Relaxed structures from a DFT study of these cases:
- a Si dangling bond (backed by three Si) with added F near the interface of Al2O3 on Si(001)
- a Si dangling bond (backed by three Si) near the interface of Al2O3 on Si(001)

They can include metastable forms and reference structures, such as a clean host or a free molecule. Learned potentials proposed many of the starting structures, and made any amorphous part.

A periodic cell (Al54FH4O93Si104, charge -1), relaxed in r2SCAN:
256
Lattice="10.8885 0 0 0 10.8885 0 0.0498 0.3116 31.9149" pbc="T T T"
O 1.452 4.245 0.004
O 4.039 7.089 0.081
Si 8.365 2.576 0.547
Si 0.238 5.294 0.52
Si 5.106 5.916 0.523
Si 6.005 10.429 0.486
Si 7.731 8.756 0.628
Si 10.689 0.43 0.675
Si 2.558 3.188 0.684
Si 3.049 8.248 0.701
Si 6.866 1.334 1.835
Si 1.386 6.958 1.8
Si 6.807 6.956 1.825
Si 1.417 1.549 1.942
Si 9.569 4.16 1.871
Si 9.494 9.686 1.868
Si 4.101 4.341 1.968
Si 4.313 9.677 1.985
Si 5.518 2.849 3.137
Si 2.83 0.153 3.206
Si 8.201 5.578 3.164
Si 0.032 8.308 3.167
Si 8.22 0.136 3.334
Si 10.888 2.846 3.326
Si 2.707 5.653 3.306
Si 5.543 8.255 3.349
Si 1.419 9.669 4.537
Si 4.143 1.545 4.552
Si 1.38 4.242 4.643
Si 6.87 4.193 4.558
Si 9.555 6.952 4.562
Si 9.544 1.511 4.699
Si 4.103 6.96 4.662
Si 6.889 9.63 4.665
Si 0.08 0.132 5.945
Si 5.473 0.146 5.889
Si 5.5 5.567 5.93
Si 8.123 2.822 6.04
Si 2.781 2.876 5.964
Si 10.895 5.596 5.977
Si 2.736 8.327 5.976
Si 8.248 8.291 6.012
Si 1.414 1.502 7.329
Si 9.534 4.218 7.323
Si 4.13 4.261 7.316
Si 6.852 6.918 7.334
Si 1.39 6.954 7.333
Si 4.113 9.683 7.308
Si 9.648 9.66 7.333
Si 6.735 1.401 7.461
F 5.656 0.281 8.559
Si 8.325 0.134 8.701
Si 2.761 0.152 8.705
Si 0.043 2.876 8.68
Si 5.47 2.966 8.711
Si 2.775 5.604 8.681
Si 8.226 5.594 8.709
Si 0.073 8.318 8.714
Si 5.496 8.305 8.68
Si 4.124 1.543 10.049
Si 1.411 4.236 10.033
Si 6.906 9.664 10.049
Si 9.613 1.513 10.098
Si 6.861 4.261 10.08
Si 4.15 6.943 10.063
Si 9.577 6.984 10.056
Si 1.405 9.686 10.09
Si 5.536 0.183 11.377
Si 2.735 2.851 11.403
Si 8.183 2.855 11.436
Si 0.052 5.615 11.372
Si 2.777 8.303 11.418
Si 0.047 0.14 11.493
Si 5.542 5.623 11.459
Si 8.218 8.306 11.457
Si 4.163 4.18 12.701
Si 9.544 4.289 12.713
Si 4.197 9.695 12.685
Si 1.407 1.523 12.834
Si 1.392 6.941 12.782
Si 6.839 1.483 12.85
Si 6.912 6.964 12.878
Si 9.529 9.677 12.861
Si 2.83 5.527 14.016
Si 10.84 2.943 14.074
Si 5.532 8.423 14.117
Si 2.862 10.99 14.076
Si 5.456 2.865 14.175
Si 8.277 5.564 14.244
Si 10.887 8.278 14.178
Si 8.16 0.147 14.29
Si 4.152 6.976 15.278
Si 1.447 4.199 15.371
Si 1.441 9.674 15.386
Si 9.501 1.659 15.544
Si 4.108 1.474 15.57
Si 6.829 4.193 15.554
Si 9.601 6.942 15.697
Si 6.77 9.681 15.732
Si 0.472 0.613 16.427
Si 2.168 2.292 16.577
Si 2.673 8.139 16.633
Si 5.688 5.904 16.659
Si 0.522 5.809 16.767
Si 7.972 8.097 17.042
Si 5.59 0.427 17.104
Si 7.953 2.727 17.058
O 1.578 7.016 17.198
O 6.85 6.901 17.324
O 6.962 1.382 17.533
H 4.89 5.365 17.778
O 3.595 8.729 17.813
H 0.17 0.338 17.863
O 2.2 2.363 18.246
O 0.428 5.037 18.216
O 8.514 8.749 18.418
O 8.283 3.346 18.494
O 5.19 0.373 18.75
Al 1.073 3.629 19.247
Al 1.609 0.854 19.277
O 1.509 10.027 19.296
Al 7.018 0.889 19.415
Al 3.733 8.275 19.467
O 8.782 0.613 19.615
O 2.516 4.678 19.588
O 5.434 7.625 19.608
O 0.345 2.058 19.691
Al 1.17 6.052 19.744
O 5.442 4.694 19.838
O 7.93 5.621 19.867
Al 8.648 9.641 19.944
Al 6.269 6.167 20.023
O 2.256 7.476 20.022
O 10.698 7.21 20.098
Al 7.622 3.783 20.152
O 6.581 2.293 20.333
O 6.909 10.17 20.34
Al 4.433 0.207 20.427
Al 0.863 8.782 20.363
O 2.888 1.05 20.513
Al 9.832 1.61 20.631
Al 3.917 4.428 20.571
O 0.299 4.682 20.585
Al 9.128 6.639 20.707
O 4.284 9.4 20.722
O 10.175 9.629 20.814
Al 6.028 8.712 20.985
O 8.085 8.111 21.099
O 9.073 3.142 21.171
O 4.137 3.037 21.631
O 6.114 6.621 21.785
O 5.223 0.732 21.938
O 10.614 0.936 22.049
O 3.417 5.497 22
Al 2.814 1.907 22.061
Al 5.852 2.5 22.074
O 6.932 4.058 22.063
Al 10.442 4.438 22.146
O 1.383 9.216 22.12
O 9.092 5.697 22.238
O 1.526 3.114 22.38
Al 10.647 10.04 22.522
Al 4.66 6.467 22.751
O 6.221 9.137 22.753
O 7.372 1.67 22.917
Al 8.215 8.446 22.898
Al 6.673 10.931 22.913
Al 8.331 3.12 22.977
Al 2.18 4.645 22.97
O 0.727 5.605 23.063
Al 7.228 5.578 23.1
O 10.003 8.306 23.187
O 2.183 0.895 23.34
O 3.987 7.962 23.268
O 8.359 10.22 23.254
Al 2.435 8.771 23.414
Al 0.432 1.814 23.514
O 10.075 3.175 23.453
O 5.297 2.731 23.971
O 5.492 5.571 23.989
Al 10.911 6.991 23.952
O 7.66 7.149 23.964
O 10.755 10.823 24.249
O 7.955 4.349 24.313
Al 4.988 9.179 24.282
O 3 4.121 24.417
O 5.743 10.829 24.51
O 1.472 7.843 24.578
Al 4.756 4.206 24.708
O 3.212 9.762 24.727
Al 9.139 10.492 24.841
Al 2.154 0.45 25.095
Al 5.081 1.424 25.096
O 1.046 2.063 25.299
O 10.249 6.163 25.36
Al 8.873 5.063 25.596
O 5.713 8.286 25.649
O 3.453 1.581 25.714
Al 7.403 7.679 25.653
O 8.55 9.055 25.7
Al 2.315 3.175 25.857
O 8.565 0.623 26.183
Al 2.006 8.442 26.201
O 7.718 6.094 26.446
O 1.439 10.223 26.435
O 4.486 4.344 26.485
O 1.848 4.93 26.516
O 5.882 2.026 26.565
O 9.877 4.222 26.81
O 3.472 7.437 26.761
Al 0.285 5.745 26.913
Al 3.38 5.702 27.063
Al 7.362 1.379 27.178
O 0.804 7.523 27.18
Al 5.184 8.108 27.417
Al 8.228 9.755 27.366
O 2.722 2.908 27.744
Al 4.721 2.865 27.676
O 7.257 8.287 27.68
Al 0.411 10.86 27.746
Al 9.68 2.979 27.997
O 9.937 9.721 27.954
O 7.966 2.655 28.178
Al 7.617 6.586 28.173
O 7.052 10.891 28.207
O 10.614 1.516 28.335
O 5.656 6.543 28.261
O 4.684 9.432 28.366
O 9.444 6.878 28.516
Al 10.644 8.13 28.479
O 0.527 5.225 28.677
O 4.425 1.355 28.764
O 3.314 5.283 28.847
Al 2.696 1.542 28.948
O 5.6 3.779 28.947
Al 1.908 4.193 28.923
O 1.802 10.935 28.926
Al 5.452 10.757 29.117
O 7.963 5.225 29.292
Al 5.001 5.401 29.415
Al 7.28 3.641 29.532
Al 9.818 5.407 29.618
O 9.916 3.518 29.68
O 1.64 2.678 29.904
O 0.57 8.579 29.877
Al 10.839 2.068 30.193
Al 1.405 9.938 30.375
O 5.709 10.924 30.827
O 0.392 0.419 31.02
O 5.534 5.546 31.025
O 7.539 3.159 31.147
O 10.298 6.022 31.159
H 8.194 8.699 31.152
H 3.427 2.879 31.517
O 2.639 9.609 31.479
O 9.778 1.974 31.863

A periodic cell (Al54FH4O93Si104, net moment 1 μB), relaxed in r2SCAN:
256
Lattice="10.8885 0 0 0 10.8885 0 0.0498 0.3116 31.9149" pbc="T T T"
O 1.442 4.257 0.01
O 4.034 7.107 0.082
Si 8.363 2.586 0.531
Si 0.229 5.31 0.504
Si 5.101 5.934 0.519
Si 5.991 10.435 0.468
Si 7.723 8.769 0.619
Si 10.685 0.446 0.668
Si 2.554 3.204 0.675
Si 3.045 8.277 0.68
Si 6.833 1.351 1.797
Si 1.37 7 1.755
Si 6.794 6.986 1.832
Si 1.422 1.562 1.936
Si 9.554 4.18 1.851
Si 9.475 9.708 1.862
Si 4.089 4.36 1.964
Si 4.309 9.685 1.989
Si 5.499 2.849 3.123
Si 8.197 5.6 3.149
Si 0.023 8.327 3.143
Si 2.834 0.167 3.21
Si 8.154 0.145 3.297
Si 10.883 2.869 3.294
Si 2.692 5.713 3.256
Si 5.532 8.276 3.37
Si 6.836 4.223 4.525
Si 9.551 6.978 4.546
Si 1.412 9.679 4.526
Si 4.15 1.546 4.578
Si 9.506 1.518 4.617
Si 1.362 4.309 4.577
Si 4.089 6.968 4.664
Si 6.867 9.657 4.701
Si 10.879 0.114 5.866
Si 2.777 2.959 5.863
Si 5.476 5.56 5.941
Si 5.486 0.175 5.988
Si 8.174 2.901 5.962
Si 10.894 5.63 5.957
Si 2.729 8.339 5.978
Si 8.244 8.299 6.007
Si 1.038 1.871 6.956
Si 4.122 4.22 7.325
Si 9.492 4.308 7.322
Si 6.843 6.924 7.321
Si 1.394 6.96 7.338
Si 4.166 9.628 7.329
Si 9.612 9.677 7.344
Si 6.855 1.521 7.35
F 2.003 0.923 8.16
Si 8.237 0.146 8.695
Si 5.48 2.866 8.699
Si 10.811 2.959 8.697
Si 2.772 5.585 8.683
Si 8.175 5.617 8.731
Si 0.067 8.319 8.714
Si 5.507 8.275 8.706
Si 3.042 10.737 9.028
Si 1.407 4.213 10.031
Si 4.236 1.495 10.149
Si 9.578 1.496 10.096
Si 6.85 4.208 10.081
Si 4.145 6.909 10.083
Si 9.581 6.973 10.065
Si 6.892 9.648 10.054
Si 1.401 9.563 10.203
Si 2.747 2.817 11.393
Si 0.062 5.593 11.383
Si 0.047 0.124 11.489
Si 5.603 0.139 11.45
Si 8.185 2.831 11.457
Si 5.543 5.582 11.459
Si 2.788 8.208 11.503
Si 8.23 8.301 11.457
Si 4.16 4.151 12.709
Si 9.548 4.273 12.719
Si 4.198 9.66 12.709
Si 1.412 1.5 12.828
Si 1.381 6.88 12.844
Si 6.874 1.471 12.903
Si 6.91 6.947 12.869
Si 9.531 9.668 12.872
Si 10.848 2.921 14.074
Si 2.83 5.476 14.052
Si 5.54 8.395 14.135
Si 2.86 10.972 14.083
Si 5.45 2.841 14.191
Si 8.278 5.553 14.243
Si 10.88 8.258 14.194
Si 8.178 11.014 14.328
Si 4.156 6.946 15.287
Si 1.444 4.158 15.398
Si 1.439 9.656 15.391
Si 4.103 1.454 15.582
Si 9.518 1.643 15.559
Si 6.83 4.178 15.552
Si 9.596 6.924 15.708
Si 6.772 9.66 15.75
Si 0.471 0.582 16.452
Si 2.167 2.259 16.605
Si 2.676 8.119 16.634
Si 5.691 5.878 16.671
Si 0.52 5.787 16.776
Si 5.593 0.413 17.117
Si 7.956 2.714 17.062
Si 7.972 8.074 17.058
O 1.576 6.999 17.183
O 6.852 6.876 17.328
O 6.965 1.37 17.529
H 4.892 5.327 17.781
O 3.602 8.712 17.805
H 0.145 0.288 17.876
O 0.428 5.023 18.223
O 2.218 2.344 18.266
O 8.523 8.734 18.421
O 8.281 3.347 18.488
O 5.188 0.367 18.753
Al 1.619 0.844 19.305
Al 1.078 3.62 19.264
O 1.523 10.018 19.29
Al 7.024 0.881 19.427
Al 3.743 8.268 19.466
O 8.786 0.607 19.613
O 2.521 4.672 19.588
O 5.445 7.623 19.597
O 0.346 2.048 19.685
O 5.445 4.695 19.834
Al 1.178 6.045 19.759
O 7.937 5.619 19.867
Al 8.654 9.633 19.948
Al 6.274 6.164 20.026
O 2.264 7.469 20.014
O 10.706 7.203 20.101
Al 7.626 3.782 20.157
O 6.585 2.292 20.33
O 6.912 10.16 20.333
Al 0.872 8.776 20.364
Al 4.439 11.086 20.44
O 2.894 1.04 20.533
Al 9.834 1.605 20.635
Al 3.923 4.426 20.574
O 0.306 4.674 20.593
Al 9.135 6.635 20.712
O 4.291 9.39 20.724
O 10.186 9.628 20.808
Al 6.035 8.701 20.99
O 8.095 8.11 21.099
O 9.076 3.137 21.168
O 4.145 3.034 21.63
O 6.115 6.631 21.781
O 5.235 0.729 21.941
O 10.626 0.933 22.046
O 3.421 5.497 22
Al 2.825 1.909 22.074
Al 5.859 2.499 22.076
O 6.937 4.06 22.06
O 1.393 9.214 22.117
Al 10.449 4.437 22.155
O 9.098 5.692 22.24
O 1.535 3.114 22.384
Al 10.656 10.037 22.52
Al 4.663 6.469 22.752
O 6.232 9.137 22.754
O 7.378 1.671 22.917
Al 8.222 8.447 22.9
Al 6.681 10.931 22.92
Al 8.336 3.12 22.979
Al 2.186 4.647 22.974
O 0.733 5.607 23.065
Al 7.234 5.577 23.103
O 10.011 8.307 23.183
O 2.19 0.893 23.346
O 3.994 7.964 23.268
O 8.368 10.222 23.253
Al 2.442 8.773 23.416
Al 0.437 1.807 23.518
O 10.08 3.17 23.453
O 5.3 2.731 23.969
O 5.499 5.571 23.984
Al 10.918 6.995 23.952
O 7.669 7.148 23.962
O 10.762 10.825 24.247
O 7.961 4.349 24.313
Al 4.995 9.179 24.283
O 3.006 4.127 24.422
O 5.751 10.829 24.514
O 1.478 7.846 24.578
Al 4.764 4.207 24.709
O 3.22 9.762 24.73
Al 9.148 10.492 24.84
Al 2.163 0.45 25.098
Al 5.086 1.425 25.095
O 1.05 2.061 25.302
O 10.256 6.17 25.361
Al 8.879 5.069 25.595
Al 7.41 7.682 25.65
O 5.721 8.285 25.646
O 3.46 1.583 25.713
O 8.56 9.055 25.701
Al 2.32 3.174 25.855
O 8.575 0.621 26.186
Al 2.014 8.446 26.2
O 7.723 6.099 26.445
O 1.444 10.226 26.433
O 4.497 4.349 26.485
O 1.853 4.928 26.529
O 5.888 2.029 26.562
O 9.883 4.231 26.809
O 3.48 7.439 26.755
Al 0.291 5.755 26.913
Al 3.391 5.707 27.059
Al 7.367 1.379 27.172
O 0.813 7.53 27.185
Al 5.189 8.111 27.411
Al 8.235 9.757 27.365
O 2.729 2.909 27.737
Al 4.729 2.87 27.671
O 7.259 8.294 27.681
Al 0.411 10.869 27.733
Al 9.682 2.984 27.987
O 9.945 9.727 27.96
O 7.971 2.659 28.168
Al 7.62 6.595 28.169
O 7.056 10.895 28.207
O 10.619 1.524 28.33
O 5.661 6.549 28.262
O 4.678 9.436 28.354
O 9.448 6.889 28.516
Al 10.653 8.136 28.486
O 0.528 5.234 28.678
O 4.429 1.36 28.76
O 3.32 5.287 28.845
Al 2.701 1.547 28.941
O 5.603 3.783 28.949
Al 1.912 4.2 28.893
O 1.798 10.946 28.921
Al 5.45 10.759 29.099
O 7.964 5.231 29.288
Al 5.006 5.406 29.412
Al 7.285 3.645 29.517
Al 9.817 5.413 29.605
O 9.914 3.523 29.674
O 1.647 2.691 29.898
O 0.572 8.581 29.893
Al 10.848 2.077 30.174
Al 1.407 9.95 30.365
O 5.688 10.913 30.817
O 0.39 0.43 31.022
O 5.533 5.562 31.028
O 7.534 3.163 31.136
O 10.282 6.03 31.152
H 8.188 8.687 31.151
H 3.431 2.898 31.517
O 2.659 9.648 31.462
O 9.783 1.993 31.864

A periodic cell (Al54FH4O93Si104, charge +1), relaxed in r2SCAN:
256
Lattice="10.8885 0 0 0 10.8885 0 0.0498 0.3116 31.9149" pbc="T T T"
O 1.424 4.21 0.032
O 4.005 7.073 0.102
Si 8.346 2.564 0.533
Si 0.214 5.267 0.511
Si 5.082 5.903 0.514
Si 5.974 10.409 0.473
Si 7.701 8.737 0.61
Si 10.664 0.422 0.657
Si 2.534 3.143 0.665
Si 3.013 8.236 0.702
Si 6.834 1.318 1.815
Si 1.355 6.934 1.784
Si 6.778 6.956 1.826
Si 9.456 9.672 1.849
Si 1.396 1.523 1.944
Si 9.541 4.146 1.865
Si 4.082 4.295 1.937
Si 4.287 9.658 1.986
Si 5.491 2.818 3.131
Si 8.177 5.57 3.147
Si 10.879 8.284 3.135
Si 2.811 0.132 3.211
Si 8.162 0.107 3.315
Si 10.866 2.83 3.311
Si 2.679 5.6 3.257
Si 5.515 8.248 3.358
Si 6.83 4.195 4.532
Si 9.526 6.938 4.546
Si 1.375 9.642 4.503
Si 4.128 1.517 4.572
Si 9.51 1.477 4.647
Si 1.361 4.221 4.628
Si 4.085 6.882 4.603
Si 6.845 9.629 4.698
Si 0.009 0.088 5.908
Si 5.473 5.543 5.938
Si 2.684 8.223 5.865
Si 5.441 0.146 5.981
Si 2.766 2.858 5.952
Si 8.155 2.863 5.971
Si 10.876 5.582 5.95
Si 8.214 8.269 5.997
Si 4.056 9.539 7.194
Si 1.326 1.507 7.257
Si 4.113 4.223 7.329
Si 9.53 4.226 7.328
Si 1.361 6.931 7.318
Si 6.821 6.922 7.334
Si 9.571 9.653 7.328
Si 6.814 1.503 7.366
Si 2.448 10.713 8.4
Si 8.224 0.147 8.688
Si 10.898 2.857 8.687
Si 5.565 2.998 8.708
Si 2.765 5.597 8.673
Si 8.222 5.614 8.701
Si 5.447 8.313 8.679
Si 10.896 8.287 8.684
F 3.729 0.627 9.285
Si 1.39 4.241 10.014
Si 6.843 9.693 10.034
Si 9.556 1.508 10.091
Si 6.911 4.295 10.099
Si 4.127 6.938 10.064
Si 9.551 6.982 10.056
Si 1.312 9.61 10.104
Si 4.433 1.829 10.355
Si 2.703 2.904 11.443
Si 0.05 5.63 11.373
Si 2.776 8.308 11.415
Si 8.198 8.337 11.434
Si 10.905 0.149 11.477
Si 5.645 0.214 11.503
Si 8.205 2.879 11.466
Si 5.544 5.638 11.452
Si 4.191 4.202 12.727
Si 9.565 4.31 12.732
Si 4.187 9.718 12.683
Si 1.402 1.509 12.833
Si 1.398 6.947 12.787
Si 6.928 1.519 12.943
Si 6.908 6.986 12.87
Si 9.523 9.684 12.863
Si 2.835 5.54 14.033
Si 10.855 2.947 14.082
Si 5.536 8.445 14.113
Si 2.863 11.001 14.087
Si 5.469 2.875 14.205
Si 8.278 5.585 14.244
Si 10.885 8.278 14.173
Si 8.209 0.146 14.347
Si 4.162 6.997 15.275
Si 1.461 4.196 15.382
Si 1.435 9.684 15.381
Si 4.113 1.481 15.581
Si 9.53 1.673 15.571
Si 6.839 4.214 15.566
Si 9.605 6.951 15.699
Si 6.773 9.691 15.744
Si 0.484 0.614 16.449
Si 2.179 2.293 16.601
Si 2.676 8.152 16.631
Si 5.689 5.919 16.666
Si 0.525 5.811 16.771
Si 7.98 8.105 17.047
Si 5.6 0.441 17.12
Si 7.963 2.738 17.072
O 1.579 7.026 17.16
O 6.861 6.909 17.303
O 6.971 1.395 17.522
H 4.879 5.378 17.775
O 3.608 8.733 17.799
H 0.163 0.306 17.869
O 0.436 5.039 18.207
O 2.217 2.364 18.257
O 8.535 8.765 18.401
O 8.3 3.365 18.492
O 5.191 0.383 18.745
Al 1.623 0.856 19.307
Al 1.067 3.636 19.266
O 1.517 10.031 19.275
Al 7.03 0.89 19.434
Al 3.751 8.273 19.461
O 8.79 0.618 19.608
O 2.509 4.681 19.595
O 5.454 7.629 19.586
O 0.347 2.056 19.679
O 5.429 4.709 19.818
Al 1.177 6.057 19.769
O 7.934 5.626 19.865
Al 8.658 9.642 19.946
Al 6.271 6.167 20.034
O 2.265 7.481 19.999
O 10.706 7.216 20.095
Al 7.639 3.791 20.168
O 6.589 2.306 20.323
O 6.915 10.165 20.318
Al 4.441 0.206 20.441
Al 0.873 8.79 20.359
O 2.897 1.05 20.528
Al 9.839 1.608 20.637
Al 3.917 4.435 20.575
O 0.282 4.688 20.578
Al 9.139 6.637 20.713
O 4.297 9.397 20.714
O 10.19 9.641 20.803
Al 6.042 8.706 20.984
O 8.098 8.117 21.09
O 9.083 3.14 21.172
O 4.145 3.041 21.626
O 6.114 6.64 21.78
O 5.244 0.734 21.933
O 10.628 0.938 22.047
O 3.421 5.506 22
Al 2.817 1.925 22.069
Al 5.86 2.506 22.074
O 6.939 4.068 22.053
O 1.395 9.219 22.112
Al 10.454 4.437 22.155
O 9.098 5.694 22.239
O 1.53 3.135 22.369
Al 10.657 10.04 22.52
O 6.238 9.144 22.747
Al 4.665 6.475 22.753
O 7.38 1.677 22.912
Al 8.22 8.453 22.896
Al 6.686 10.937 22.92
Al 8.339 3.124 22.981
Al 2.187 4.658 22.977
O 0.733 5.617 23.055
Al 7.236 5.582 23.103
O 10.011 8.31 23.178
O 2.182 0.91 23.339
O 3.996 7.97 23.264
O 8.373 10.226 23.252
Al 2.442 8.774 23.412
Al 0.432 1.808 23.523
O 10.082 3.174 23.457
O 5.3 2.735 23.964
O 5.501 5.573 23.982
Al 10.915 6.998 23.95
O 7.669 7.152 23.959
O 10.766 10.824 24.248
O 7.958 4.351 24.311
Al 4.994 9.185 24.279
O 3.002 4.135 24.427
O 5.755 10.832 24.509
O 1.477 7.847 24.577
Al 4.765 4.21 24.707
O 3.22 9.773 24.714
Al 9.151 10.488 24.843
Al 2.162 0.446 25.089
Al 5.086 1.426 25.087
O 1.047 2.058 25.306
O 10.26 6.162 25.357
Al 8.877 5.067 25.592
Al 7.408 7.681 25.647
O 5.719 8.289 25.644
O 3.459 1.581 25.699
O 8.563 9.049 25.701
Al 2.324 3.162 25.85
O 8.576 0.613 26.191
Al 2.006 8.438 26.203
O 7.724 6.098 26.442
O 1.449 10.22 26.432
O 4.501 4.345 26.483
O 5.885 2.021 26.559
O 1.852 4.909 26.56
O 9.876 4.228 26.811
O 3.476 7.436 26.751
Al 0.284 5.747 26.914
Al 3.398 5.705 27.057
Al 7.362 1.369 27.171
O 0.806 7.521 27.188
Al 5.188 8.109 27.409
Al 8.235 9.752 27.365
O 2.741 2.889 27.727
Al 4.729 2.861 27.669
O 7.254 8.29 27.68
Al 0.411 10.862 27.727
Al 9.673 2.976 27.983
O 9.945 9.722 27.963
O 7.964 2.647 28.171
Al 7.615 6.589 28.167
O 7.053 10.887 28.211
O 10.619 1.519 28.323
O 5.657 6.541 28.256
O 4.674 9.421 28.369
O 9.437 6.885 28.529
Al 10.645 8.128 28.487
O 0.513 5.226 28.683
O 4.431 1.349 28.765
Al 1.907 4.193 28.844
O 3.318 5.279 28.84
Al 2.702 1.537 28.936
O 1.795 10.936 28.928
O 5.6 3.771 28.951
Al 5.449 10.75 29.099
O 7.956 5.222 29.29
Al 5.003 5.395 29.402
Al 7.282 3.633 29.519
Al 9.807 5.403 29.606
O 9.897 3.507 29.679
O 1.642 2.692 29.878
O 0.56 8.564 29.901
Al 10.851 2.07 30.155
Al 1.395 9.935 30.363
O 5.68 10.902 30.825
O 0.379 0.423 31.017
O 5.523 5.551 31.023
O 7.513 3.156 31.148
H 8.167 8.666 31.142
O 10.267 5.999 31.167
H 3.392 2.808 31.511
O 2.603 9.618 31.509
O 9.761 1.972 31.878
